Relaxed structures from a DFT study of an O vacancy near the interface of amorphous Al2O3 on amorphous In3GaZn2O8

They can include metastable forms and reference structures, such as a clean host or a free molecule. Learned potentials proposed many of the starting structures, and made any amorphous part.

A periodic cell (Al52Ga10In30O157Zn20, charge +1, net moment 1 μB), relaxed in r2SCAN:
269
Lattice="11 0 0 0 11 0 0 0 26.1985" pbc="T T T"
O 7.576 9.537 0.247
O 0.347 10.108 0.183
In 8.221 3.575 0.449
In 2.56 3.805 0.64
O 5.568 7.209 0.614
Zn 6.981 0.3 0.844
Zn 3.612 0.408 0.794
O 9.244 5.225 1.003
In 3.503 7.521 1.036
Ga 5.742 5.325 1.059
O 1.379 7.779 1.106
In 9.414 9.142 1.098
O 6.001 3.255 1.167
O 3.867 5.272 1.403
In 0.107 6.097 1.409
Zn 0.044 2.494 1.639
O 9.181 2.269 1.719
O 3.297 9.722 1.711
O 3.31 2.095 1.922
Zn 1.365 9.749 1.95
O 1.05 4.042 2.249
O 5.871 0.16 2.438
O 9.47 7.527 2.418
O 0.873 0.839 2.538
O 8.87 10.557 2.577
Zn 8.487 5.761 2.73
In 5.351 2.169 2.808
O 6.552 5.682 2.754
O 3.926 7.312 3.125
Zn 4.128 5.237 3.412
Ga 10.352 0.129 3.501
Ga 2.353 1.571 3.468
Zn 8.884 2.747 3.559
O 0.589 6.555 3.599
O 0.275 9.477 3.624
In 4.294 9.475 3.561
O 7.174 1.996 3.96
O 9.462 4.53 4.012
Ga 10.213 7.768 4.136
O 4.727 3.579 4.211
O 6.17 8.94 4.188
In 7.276 10.72 4.163
O 3.545 0.385 4.272
In 0.668 4.479 4.308
Zn 2.33 7.16 4.279
O 10.06 1.517 4.62
In 6.444 6.912 4.589
O 2.669 5.327 4.825
O 1.777 2.611 4.874
O 8.566 7.15 5.022
O 2.974 8.737 5.233
Zn 1.21 9.518 5.377
In 6.325 2.9 5.648
O 8.848 10.167 5.589
O 6.876 5.014 5.692
O 10.871 8.126 5.908
Zn 4.318 0.501 6.046
O 6.348 0.493 5.995
In 8.98 5.005 6.069
In 3.159 3.912 6.184
O 0.127 4.863 6.303
O 5.183 6.953 6.285
In 9.168 1.045 6.486
Zn 1.187 1.61 6.508
O 4.518 2.38 6.602
O 8.148 2.959 6.76
In 8.892 8.422 6.871
O 1.204 10.674 6.873
Zn 0.409 6.583 7.067
In 3.896 8.261 7.143
Zn 5.882 5.494 7.327
O 10.63 1.977 7.524
O 4.303 10.309 7.629
O 2.13 2.861 7.726
O 9.384 6.439 7.667
O 1.799 7.763 7.886
O 7.181 8.745 8.032
In 6.435 10.758 8.014
O 4.187 4.723 8.07
Ga 0.941 9.475 8.215
O 8.365 0.552 8.398
In 4.001 2.543 8.689
O 10.186 9.152 8.802
O 5.951 1.709 8.916
In 7.79 2.769 8.862
O 6.841 4.819 8.923
In 0.384 3.024 9.091
Zn 8.647 5.598 9.252
O 4.371 8.03 9.268
O 9.454 3.853 9.726
Zn 2.288 7.488 9.833
O 1.808 9.657 9.846
In 3.938 10.119 9.872
O 3.231 1.098 10.011
In 4.832 5.194 10.047
In 6.565 8.165 9.957
In 9.265 0.059 10.188
O 6.057 10.215 10.234
Ga 10.169 8.033 10.341
O 10.828 1.365 10.415
O 1.806 3.717 10.415
O 8.512 7.184 10.433
Zn 1.46 0.425 10.664
O 4.631 3.242 10.715
O 0.545 6.896 10.656
Zn 5.965 1.655 10.928
O 7.957 1.669 10.893
O 3.204 6.276 11.071
O 6.025 6.463 11.178
Ga 2.995 2.696 11.538
O 9.867 9.492 11.532
In 9.28 2.932 11.847
In 1.432 5.275 11.876
O 3.717 9.501 12.005
Zn 7.888 6.324 12.144
O 2.098 1.24 12.327
In 4.481 7.451 12.297
O 10.811 4.055 12.515
O 6.246 8.561 12.649
O 5.288 1.21 12.68
O 7.985 4.488 12.674
Zn 5.526 10.332 12.7
O 2.874 4.008 12.843
O 10.019 1.381 13.303
Ga 9.928 8.901 13.294
O 8.697 7.51 13.509
Ga 0.839 1.397 13.605
In 2.45 9.436 13.642
O 0.622 8.319 13.766
O 3.382 7.51 14.007
Ga 5.87 1.957 14.226
Al 10.981 4.179 14.246
O 0.992 5.585 14.153
O 5.633 3.812 14.26
Al 7.433 4.133 14.297
Zn 3.798 4.381 14.373
O 7.676 2.357 14.514
In 7.131 8.511 14.539
O 1.302 10.901 14.584
O 6.355 10.461 14.651
O 0.94 2.806 14.773
O 9.393 9.874 14.806
Al 0.76 7.051 15.004
In 9.159 1.032 15.204
O 9.536 4.392 15.279
O 7.28 5.589 15.399
Al 3.634 7.593 15.832
O 3.066 9.353 15.755
O 4.016 5.713 15.872
O 10.207 7.207 15.896
O 5.606 7.627 15.896
O 5.238 1.519 15.977
Al 8.948 5.945 16.024
Al 6.173 0.032 16.284
O 2.998 3.455 16.304
O 1.921 6.877 16.302
Al 9.746 8.921 16.292
Al 1.796 10.48 16.265
Al 5.729 5.787 16.375
Al 1.226 2.568 16.534
O 8.066 8.38 16.583
O 10.389 1.987 16.727
Al 2.364 5.134 16.667
O 7.86 0.326 16.801
O 2.052 1.073 16.926
O 0.257 9.692 16.94
Al 4.505 2.795 17.009
O 0.655 4.262 17.052
Al 9.767 3.59 17.266
O 5.676 4.134 17.255
Al 6.516 8.22 17.433
O 5.512 9.814 17.376
O 8.861 5.171 17.634
O 8.027 2.876 17.75
O 6.557 6.386 17.946
O 3.861 7.708 17.856
Al 7.22 4.41 18.111
Al 7.952 1.238 18.305
Al 4.066 9.377 18.261
O 2.562 10.197 18.272
O 2.541 5.25 18.429
O 4.147 1.968 18.523
Al 0.783 9.61 18.676
Al 2.494 1.063 18.776
O 1.414 2.537 18.842
Al 2.607 6.936 18.834
Al 1.077 4.337 19.044
O 6.467 0.677 19.121
O 10.161 3.463 19.136
O 1.25 7.979 19.143
O 6.853 8.555 19.184
O 10.099 9.101 19.285
O 9.274 0.859 19.433
O 0.028 5.734 19.422
O 0.775 0.191 19.579
Al 10.844 1.843 19.552
Al 7.193 6.81 19.628
Al 10.584 7.413 19.836
O 7.388 4.731 19.87
Al 9.401 5.008 19.861
O 8.885 6.772 19.941
Al 4.999 1.53 20.039
Al 6.4 10.117 20.048
O 4.624 9.342 20.054
Al 9.412 10.315 20.32
O 3.296 0.778 20.508
O 3.332 6.793 20.468
O 1.774 4.348 20.904
O 5.942 6.511 20.874
O 5.836 2.819 21.017
Al 4.702 7.739 21
O 7.862 10.024 21.085
O 0.415 1.901 21.292
Al 6.087 4.662 21.314
O 5.588 0.285 21.363
Al 0.98 0.181 21.467
O 9.761 4.653 21.587
Al 2.872 5.539 21.611
O 10.93 7.417 21.587
O 2.039 9.699 21.597
Al 3.824 10.337 21.602
O 10.385 10.43 21.76
Al 1.319 3.128 22.09
O 4.313 4.646 22.173
Al 6.478 1.675 22.347
Al 1.341 8.194 22.348
O 4.181 8.599 22.427
Al 0.005 5.761 22.469
O 8.133 2.342 22.689
O 1.86 6.486 22.715
O 7.114 4.911 22.816
Al 7.518 9.594 22.773
Al 8.744 4.148 22.949
O 2.716 2.488 23.017
O 3.964 0.005 23.349
O 0.619 4.152 23.311
O 1.023 0.413 23.423
Al 4.113 3.464 23.507
Al 10.412 10.132 23.49
O 6.965 0.154 23.552
O 8.974 9.011 23.584
O 5.548 2.438 23.693
O 9.762 5.939 23.747
Al 2.624 0.941 23.902
O 0.61 8.828 23.859
O 4.939 6.503 24.056
Al 4.177 8.032 24.118
Al 6.49 5.828 24.234
Al 8.58 1.669 24.295
Al 9.226 7.432 24.449
Al 5.387 10.886 24.413
O 9.836 0.46 24.595
O 9.317 3.437 24.576
O 7.522 7.155 24.857
O 5.378 9.178 24.863
Al 0.039 3.954 24.961
O 2.798 8.156 25.217
O 3.98 3.459 25.29
Al 0.518 0.691 25.427
O 2.324 0.728 25.584
Al 5.667 2.671 25.599
O 6.541 4.646 25.557
Al 1.004 8.451 25.604
O 7.447 1.86 25.652
O 10.254 7.773 25.839
Al 6.544 8.273 25.849
O 5.179 0.852 25.874
O 0.429 2.43 25.858
O 1.014 5.045 25.945

A periodic cell (Al52Ga10In30O157Zn20), relaxed in r2SCAN:
269
Lattice="11 0 0 0 11 0 0 0 26.1985" pbc="T T T"
O 7.659 9.58 0.196
O 0.326 10.076 0.217
In 8.154 3.596 0.477
In 2.582 3.841 0.637
O 5.615 7.27 0.573
Zn 3.583 0.431 0.776
O 9.336 5.149 1.004
Ga 5.761 5.369 1.037
In 3.555 7.549 1.03
Zn 7.412 0.379 1.097
O 5.978 3.24 1.123
O 1.429 7.774 1.081
In 9.453 9.078 1.096
O 3.895 5.318 1.372
In 0.166 6.088 1.432
O 9.096 2.216 1.708
Zn 10.956 2.622 1.722
O 3.304 9.743 1.688
O 3.293 2.118 1.876
Zn 1.387 9.686 1.987
O 1.066 4.101 2.247
O 5.955 0.179 2.395
O 9.505 7.49 2.41
O 0.844 0.888 2.479
O 8.865 10.579 2.499
O 6.595 5.687 2.704
Zn 8.526 5.738 2.718
In 5.342 2.151 2.797
O 3.959 7.333 3.113
Ga 2.344 1.59 3.435
Zn 4.161 5.261 3.406
Ga 10.346 0.151 3.466
In 4.32 9.504 3.549
Zn 8.87 2.76 3.589
O 0.627 6.586 3.603
O 0.252 9.497 3.601
O 7.167 2.008 3.964
O 9.493 4.53 4.007
O 3.619 0.457 4.21
O 4.746 3.594 4.176
Ga 10.224 7.76 4.153
O 6.196 8.948 4.154
In 7.266 10.737 4.211
In 0.696 4.511 4.334
Zn 2.375 7.187 4.305
O 10.045 1.517 4.602
In 6.466 6.923 4.579
O 1.784 2.631 4.845
O 2.696 5.348 4.814
O 8.587 7.155 5.017
O 2.999 8.797 5.206
Zn 1.21 9.531 5.367
O 8.861 10.175 5.576
In 6.33 2.928 5.652
O 6.887 5.035 5.679
O 10.89 8.143 5.905
Zn 4.328 0.525 6.04
O 6.369 0.519 6.027
In 8.993 5.018 6.082
In 3.181 3.947 6.194
O 0.143 4.885 6.323
O 5.199 6.988 6.276
In 9.151 1.051 6.497
Zn 1.219 1.614 6.475
O 4.526 2.401 6.598
O 8.162 2.986 6.772
In 8.903 8.449 6.894
O 1.245 10.691 6.856
Zn 0.424 6.612 7.092
In 3.924 8.312 7.141
Zn 5.903 5.536 7.323
O 10.652 1.963 7.48
O 4.315 10.362 7.648
O 2.14 2.876 7.709
O 9.395 6.465 7.667
O 1.831 7.801 7.869
O 4.214 4.733 8.068
O 7.186 8.796 8.057
In 6.447 10.809 8.062
Ga 0.949 9.503 8.205
O 8.381 0.608 8.451
In 4.005 2.563 8.695
O 10.2 9.161 8.787
In 7.813 2.809 8.888
O 6.872 4.853 8.925
O 5.954 1.754 8.955
In 0.376 3.034 9.027
Zn 8.668 5.652 9.262
O 4.383 8.077 9.283
O 9.511 3.922 9.76
Zn 2.354 7.537 9.807
O 1.806 9.706 9.842
In 3.93 10.167 9.882
O 3.207 1.15 10.044
In 4.891 5.215 10.032
In 6.584 8.203 9.986
In 9.216 0.116 10.303
Ga 10.202 8.075 10.337
O 6.045 10.252 10.316
O 1.781 3.665 10.397
O 10.796 1.444 10.456
O 8.549 7.215 10.473
O 0.597 6.933 10.609
Zn 1.413 0.454 10.659
O 4.617 3.287 10.752
O 7.972 1.798 10.947
Zn 5.992 1.779 10.978
O 3.24 6.275 11.049
O 6.055 6.47 11.21
Ga 2.989 2.672 11.545
O 9.97 9.486 11.604
In 1.447 5.271 11.694
In 9.393 3.058 11.855
O 3.692 9.467 12.011
Zn 7.9 6.322 12.156
O 2.079 1.223 12.348
In 4.494 7.44 12.31
Zn 5.531 10.353 12.59
O 5.231 1.227 12.675
O 10.816 4.376 12.683
O 7.983 4.482 12.696
O 6.243 8.579 12.659
O 2.754 4.012 12.845
O 10.002 1.456 13.294
Ga 9.96 8.8 13.332
Ga 0.817 1.335 13.617
O 8.685 7.461 13.577
In 2.408 9.345 13.62
O 0.62 8.118 13.865
O 3.363 7.458 14.025
Ga 5.821 1.923 14.238
O 5.573 3.793 14.241
Al 7.364 4.104 14.28
Zn 3.756 4.413 14.321
Al 0.067 4.173 14.396
In 7.129 8.555 14.528
O 1.221 10.79 14.547
O 7.621 2.348 14.556
O 6.361 10.511 14.626
O 0.889 2.694 14.832
O 9.393 9.843 14.804
O 1.238 5.382 14.882
In 9.126 1.023 15.183
Al 0.779 7.026 15.252
O 9.561 4.355 15.355
O 7.254 5.511 15.438
O 3.079 9.348 15.745
Al 3.667 7.594 15.839
O 3.959 5.699 15.859
O 5.597 7.596 15.861
O 5.198 1.508 15.996
O 10.171 7.169 16.013
Al 8.915 5.887 16.062
Al 1.759 10.425 16.226
Al 6.158 0.035 16.269
O 2.931 3.401 16.311
Al 9.693 8.906 16.313
Al 5.677 5.748 16.369
Al 2.232 5.09 16.527
Al 1.186 2.497 16.604
O 1.958 7.022 16.571
O 8.014 8.39 16.582
O 7.844 0.295 16.798
O 10.327 1.9 16.781
O 2.03 0.995 16.912
O 0.234 9.645 16.928
Al 4.435 2.778 17.014
O 0.556 4.163 17.133
Al 9.728 3.538 17.275
O 5.61 4.113 17.271
O 5.5 9.812 17.348
Al 6.461 8.194 17.415
O 8.819 5.127 17.686
O 7.964 2.841 17.755
O 6.526 6.364 17.932
O 3.966 7.697 17.867
Al 7.162 4.376 18.11
Al 4.056 9.377 18.225
Al 7.926 1.203 18.297
O 2.493 5.187 18.333
O 2.533 10.141 18.29
O 4.107 1.918 18.53
Al 2.531 6.91 18.592
Al 0.754 9.557 18.657
Al 2.462 1.004 18.761
O 1.369 2.465 18.806
Al 1.062 4.29 19.003
O 6.445 0.645 19.128
O 1.205 7.931 19.125
O 10.082 3.393 19.158
O 6.834 8.542 19.166
O 10.055 9.049 19.262
O 0 5.676 19.42
O 0.724 0.138 19.547
O 9.206 0.789 19.465
Al 10.789 1.795 19.536
Al 7.166 6.787 19.602
Al 9.365 4.966 19.822
Al 10.562 7.359 19.811
O 7.32 4.721 19.869
O 8.855 6.738 19.925
Al 4.969 1.504 20.044
O 4.607 9.351 20.016
Al 6.357 10.088 20.029
O 3.273 6.744 20.329
Al 9.367 10.235 20.312
O 3.243 0.741 20.525
O 1.753 4.276 20.858
O 5.921 6.542 20.87
Al 4.61 7.702 20.865
O 5.815 2.803 21.006
O 7.798 9.861 21.131
O 0.391 1.863 21.252
Al 6.053 4.671 21.303
Al 0.99 0.134 21.389
O 5.577 0.266 21.363
Al 2.844 5.502 21.492
O 2.034 9.601 21.517
O 9.728 4.637 21.563
O 10.876 7.393 21.573
Al 3.802 10.296 21.591
O 10.332 10.407 21.753
Al 1.294 3.081 22.072
O 4.287 4.637 22.118
Al 6.46 1.707 22.343
Al 1.315 8.141 22.294
Al 10.989 5.722 22.424
O 4.285 8.576 22.354
O 1.849 6.441 22.628
O 8.135 2.325 22.706
O 7.098 4.908 22.803
Al 8.732 4.158 22.936
Al 7.801 9.856 22.852
O 2.699 2.483 23.023
O 1.078 0.339 23.232
O 0.589 4.118 23.29
O 3.923 10.961 23.34
O 6.927 0.168 23.539
Al 4.092 3.481 23.495
Al 10.594 10.207 23.5
O 9.077 9.069 23.649
O 5.535 2.455 23.677
O 9.767 5.933 23.721
O 0.665 8.796 23.84
Al 2.575 0.916 23.879
O 4.946 6.473 24.023
Al 4.218 8.015 24.064
Al 6.511 5.848 24.224
Al 8.653 1.759 24.338
Al 9.28 7.432 24.44
Al 5.348 10.883 24.406
O 9.929 0.53 24.598
O 9.312 3.48 24.572
O 7.542 7.227 24.75
O 5.478 9.159 24.727
Al 0.035 3.999 24.971
O 2.859 8.177 25.183
O 3.991 3.493 25.271
O 2.227 0.724 25.556
O 7.454 1.844 25.639
Al 5.625 2.598 25.6
O 6.608 4.738 25.585
Al 1.055 8.422 25.587
Al 0.457 0.742 25.693
O 5.067 0.866 25.803
O 10.312 7.728 25.822
Al 6.603 8.33 25.823
O 0.37 2.494 25.941
O 1.059 5.081 25.907

A periodic cell (Al52Ga10In30O157Zn20, charge +2), relaxed in r2SCAN:
269
Lattice="11 0 0 0 11 0 0 0 26.1985" pbc="T T T"
O 7.582 9.557 0.143
O 0.361 10.057 0.185
In 8.221 3.533 0.469
In 2.636 3.778 0.707
O 5.61 7.269 0.674
Zn 7.005 0.31 0.787
Zn 3.794 0.354 0.903
O 5.997 3.18 1.125
O 9.299 5.141 1.072
Ga 5.787 5.367 1.055
In 3.513 7.482 1.131
In 9.363 9.048 1.083
O 1.331 7.721 1.165
O 3.922 5.27 1.445
In 0.142 6.001 1.425
Zn 0.008 2.517 1.652
O 9.151 2.222 1.758
O 3.29 9.679 1.762
O 3.348 2.076 1.971
Zn 1.359 9.647 1.986
O 1.074 4.012 2.278
O 5.854 0.17 2.375
O 9.461 7.485 2.436
O 0.877 0.821 2.498
O 8.864 10.501 2.549
In 5.386 2.185 2.818
O 6.57 5.645 2.774
Zn 8.508 5.717 2.755
O 3.952 7.28 3.196
Ga 10.348 0.115 3.445
Ga 2.349 1.529 3.467
Zn 4.185 5.229 3.452
Zn 8.897 2.731 3.592
O 0.592 6.522 3.635
In 4.29 9.445 3.612
O 0.265 9.462 3.635
O 7.185 1.965 3.973
O 9.485 4.499 4.053
Ga 10.219 7.747 4.144
In 7.289 10.712 4.15
O 6.187 8.941 4.18
O 3.538 0.353 4.299
O 4.761 3.569 4.252
In 0.683 4.452 4.348
Zn 2.326 7.129 4.324
O 10.064 1.467 4.609
In 6.475 6.911 4.59
O 2.684 5.299 4.836
O 1.793 2.584 4.87
O 8.582 7.135 5.042
O 2.971 8.717 5.255
Zn 1.208 9.516 5.373
O 8.838 10.15 5.605
In 6.361 2.88 5.672
O 6.902 4.998 5.7
O 10.886 8.116 5.917
O 6.378 0.49 6.007
Zn 4.346 0.494 6.052
In 9.001 5.001 6.095
In 3.202 3.876 6.162
O 5.222 6.959 6.286
O 0.147 4.844 6.351
In 9.182 1.016 6.494
Zn 1.224 1.583 6.495
O 4.555 2.361 6.623
O 8.179 2.947 6.783
In 8.912 8.419 6.883
O 1.238 10.665 6.869
Zn 0.433 6.58 7.076
In 3.924 8.258 7.142
Zn 5.909 5.49 7.319
O 10.655 1.968 7.484
O 4.342 10.307 7.633
O 2.163 2.849 7.712
O 9.403 6.443 7.681
O 1.83 7.763 7.881
O 7.198 8.762 8.035
In 6.478 10.783 8.03
O 4.22 4.726 8.07
Ga 0.955 9.467 8.202
O 8.406 0.57 8.45
In 4.035 2.567 8.693
O 10.211 9.144 8.786
O 5.985 1.735 8.942
In 7.833 2.79 8.883
O 6.877 4.835 8.935
In 0.4 3.039 9.021
Zn 8.668 5.635 9.27
O 4.395 8.034 9.268
O 9.515 3.905 9.755
Zn 2.342 7.524 9.815
O 1.834 9.684 9.826
In 3.968 10.148 9.832
In 6.595 8.191 9.95
O 3.268 1.127 10.011
In 4.885 5.225 10.03
In 9.268 0.138 10.281
Ga 10.194 8.068 10.333
O 6.083 10.229 10.253
O 10.861 1.416 10.403
O 1.804 3.684 10.386
O 8.542 7.216 10.456
Zn 1.484 0.467 10.597
O 0.589 6.939 10.633
O 4.643 3.292 10.727
Zn 6.004 1.744 10.949
O 7.995 1.781 10.928
O 3.236 6.284 11.066
O 6.05 6.503 11.18
Ga 3.029 2.696 11.534
O 9.906 9.517 11.552
In 1.452 5.263 11.726
In 9.336 3.097 11.866
O 3.712 9.508 11.934
Zn 7.885 6.369 12.164
O 2.115 1.242 12.304
In 4.5 7.479 12.281
O 5.236 1.261 12.65
Zn 5.524 10.389 12.643
O 10.81 4.353 12.655
O 7.961 4.534 12.676
O 6.217 8.613 12.669
O 2.783 4.008 12.84
O 10.011 1.483 13.226
Ga 9.894 8.885 13.308
In 2.322 9.4 13.425
Ga 0.827 1.441 13.534
O 8.642 7.54 13.544
O 0.576 8.182 13.734
O 3.332 7.633 13.963
Ga 5.857 1.978 14.204
O 5.606 3.831 14.221
Al 7.407 4.172 14.304
Al 0.021 4.21 14.39
Zn 3.759 4.332 14.364
O 1.214 10.827 14.402
O 7.659 2.396 14.497
In 7.087 8.593 14.557
O 6.381 10.592 14.596
O 0.862 2.73 14.818
O 1.198 5.445 14.757
O 9.391 9.915 14.787
Al 0.725 7.086 15.129
In 9.165 1.1 15.152
O 9.475 4.437 15.271
O 7.217 5.619 15.416
Al 3.628 7.573 15.744
O 3.966 5.752 15.779
O 5.556 7.69 15.847
O 3.099 9.482 15.838
O 10.141 7.255 15.928
O 5.235 1.599 15.983
Al 8.882 5.984 16.034
Al 1.651 10.542 16.075
Al 6.234 0.145 16.244
O 2.937 3.485 16.273
Al 9.661 8.975 16.314
Al 5.666 5.856 16.389
O 1.944 7.117 16.379
Al 2.187 5.2 16.472
Al 1.184 2.572 16.622
O 7.978 8.463 16.577
O 7.911 0.386 16.761
O 2.045 1.037 16.831
O 10.309 1.998 16.763
O 0.247 9.71 16.837
Al 4.448 2.87 16.997
O 0.536 4.278 17.037
Al 9.713 3.637 17.282
O 5.607 4.216 17.289
O 5.525 9.933 17.29
Al 6.424 8.306 17.479
Al 3.855 9.52 17.472
O 8.816 5.233 17.645
O 7.952 2.947 17.775
O 3.954 7.812 17.787
O 6.508 6.487 17.958
Al 7.17 4.511 18.133
Al 8.009 1.285 18.269
O 2.474 5.317 18.257
O 2.635 10.24 18.4
O 4.132 1.989 18.531
Al 0.786 9.62 18.568
Al 2.461 1.072 18.73
O 1.371 2.564 18.664
Al 2.635 7.007 18.678
Al 1.06 4.396 18.967
O 1.258 8.015 19.045
O 6.542 0.707 19.099
O 10.118 3.51 19.125
O 6.844 8.684 19.2
O 10.09 9.135 19.195
O 0.691 0.245 19.318
O 9.254 0.892 19.442
O 0.013 5.784 19.377
Al 10.795 1.891 19.488
Al 7.183 6.936 19.674
Al 9.384 5.107 19.825
Al 10.638 7.471 19.84
Al 5.272 1.765 19.862
O 7.368 4.906 19.869
O 8.896 6.886 19.963
Al 6.387 10.174 20.161
O 3.293 6.746 20.342
Al 9.433 10.328 20.294
O 2.858 0.868 20.574
O 4.814 9.38 20.647
O 1.786 4.245 20.777
O 5.906 3.032 20.924
O 5.931 6.661 20.966
Al 1.149 0.173 21.074
Al 4.529 7.719 21.128
O 0.411 1.847 21.213
O 7.886 10.171 21.197
O 5.412 0.633 21.252
Al 6.093 4.82 21.335
O 9.769 4.718 21.524
Al 2.833 5.474 21.484
Al 3.763 10.602 21.487
O 0.12 7.458 21.554
O 2.097 9.737 21.578
O 10.577 10.407 21.624
Al 1.313 3.073 22.019
O 4.293 4.695 22.142
Al 6.379 1.85 22.323
Al 0.031 5.778 22.417
Al 1.666 8.099 22.364
O 8.04 2.488 22.639
O 3.61 8.04 22.603
O 1.805 6.227 22.697
O 7.133 5.008 22.826
Al 8.788 4.291 22.929
Al 8.142 10.282 22.971
O 2.694 2.502 23.057
O 0.523 4.012 23.252
O 3.88 10.944 23.294
O 6.72 0.196 23.413
O 9.145 8.929 23.441
Al 10.683 10.094 23.367
Al 4.053 3.59 23.55
O 5.505 2.584 23.684
O 9.743 5.925 23.676
O 0.925 0.39 23.83
O 0.803 8.745 23.849
O 9.343 0.31 23.886
Al 2.61 0.952 23.933
Al 8.577 1.839 24.194
Al 4.093 7.766 24.243
Al 6.55 5.803 24.297
O 4.922 6.276 24.282
Al 5.296 10.756 24.34
Al 9.243 7.433 24.368
O 9.308 3.48 24.567
O 5.332 9.037 24.721
O 7.534 7.199 24.802
Al 0.071 3.803 24.926
O 3.991 3.463 25.339
O 2.798 8.004 25.383
Al 0.799 0.614 25.64
O 7.467 1.855 25.584
Al 5.647 2.59 25.571
Al 1.003 8.361 25.613
O 2.536 0.835 25.683
O 6.68 4.71 25.667
O 5.222 0.759 25.796
O 10.248 7.742 25.8
Al 6.533 8.276 25.795
O 0.241 2.254 25.872
O 1.034 4.87 25.948
